Relaxed crystal structures

FeMoO4 (Cmmm), relaxed in r2SCAN+U:
{"group": "Cmmm", "cell": {"a": 6.542, "b": 6.429, "c": 3.096}, "sites": [["Fe", "2a", 0, 0, 0], ["Mo", "2c", 0.5, 0, 0.5], ["O", "4g", 0.3046, 0, 0], ["O", "4j", 0, 0.205, 0.5]]}

Fe2MoO5 (P21/m), relaxed in r2SCAN+U:
{"group": "P2_1/m", "cell": {"a": 3.21, "b": 14.825, "c": 4.79, "beta": 91.04}, "sites": [["Fe", "4f", 0.4873, 0.1336, 0.5216], ["Mo", "2a", 0, 0, 0], ["O", "2e", 0.4764, 0.25, 0.4339], ["O", "4f", 0.008, 0.5985, 0.2865], ["O", "4f", 0.485, 0.0581, 0.1978]]}

FeMoO3 (C2/m), relaxed in HSE06:
{"group": "C2/m", "cell": {"a": 13.059, "b": 2.98, "c": 6.15, "beta": 108.95}, "sites": [["Fe", "4i", 0.0826, 0, 0.8108], ["Mo", "4i", 0.3252, 0, 0.6381], ["O", "4i", 0.1625, 0, 0.1205], ["O", "4i", 0.5052, 0, 0.2569], ["O", "4i", 0.8375, 0, 0.4044]]}

Fe2MoO6 (C222), relaxed in r2SCAN+U:
{"group": "C222", "cell": {"a": 4.101, "b": 12.313, "c": 4.111}, "sites": [["Fe", "4k", 0.25, 0.25, 0.7453], ["Mo", "2a", 0, 0, 0], ["O", "4k", 0.25, 0.25, 0.2529], ["O", "8l", 0.2413, 0.0881, 0.7599]]}
